Cs6Au2I3Br (C2)

Cs6Au2I3Br was built from Cs3AuI2 (Immm; itself a constructed crystal) by replacing 25% of the I by Br in an ordered pattern.

How was it computed?
Our DFT code relaxed the cell in HSE06, with our DFT code's soft PAW datasets, plane waves to 420 eV, Gaussian smearing of 0.02 eV, and energies, forces and stresses corrected to twice the k-points along each axis by r2SCAN's change. A copy was also relaxed with r2SCAN (our DFT code) and the machine-learned potential PET-OMat-S.

Computing times, on virtual CPUs of a shared Intel Xeon server
Method | k-points | One run
HSE06 (our DFT code) | 2×2×2 | 2.1 min on 2 CPUs
r2SCAN (our DFT code) | 3×3×3 | 4.1 min on 2 CPUs
MN15 (VASP) | 2×2×2 | not given
PET-OMat-S | n/a | under 1 s on 1 CPU
One run is the wall time to compute the 12-atom cell from scratch, at fixed geometry with those k-points, plus any analysis of its bands, orbitals and charges, which differs between methods. Semilocal runs correct the energies, forces and stresses of HSE06 (our DFT code) for a coarse k-mesh, and a single run's time leaves them out.

Spin-orbit coupling is left out of the properties listed below, though the crystal holds I. The formation energy's elemental references include the Br2 molecule and the I2 molecule. The HSE06 k-mesh is coarse, which can put its gap about 0.05 eV off.

Where are the atoms?
{"space_group": "C2 (No. 5)", "abc_angstrom": [9.355, 16.189, 9.348], "angles": [90, 109.59, 90], "sites": [["Br", "2a", 0, 0.4172, 0], ["I", "2b", 0, 0.9191, 0.5], ["I", "2a", 0, 0.0811, 0], ["I", "2b", 0, 0.5842, 0.5], ["Cs", "4c", 0.2429, 0.2551, 0.2455], ["Cs", "4c", 0.2419, 0.5849, 0.2431], ["Cs", "4c", 0.2414, 0.4097, 0.7554], ["Au", "2a", 0, 0.7505, 0], ["Au", "2b", 0, 0.2484, 0.5]]}

What is known of its stability?
At 0 K, HSE06 finds no imaginary vibration at the zone centre.

What does the calculation predict?
Method | Band gap (eV) | Formation energy (eV/atom) | Volume per atom (Å³) | Bulk modulus (GPa)
HSE06 | 3.78 | −1.289 | 55.58 | n/a
r2SCAN | 3.62 | −1.397 | 53.83 | n/a
PET-OMat-S | n/a | −1.264 | 56.03 | 8

In HSE06 the gap is indirect.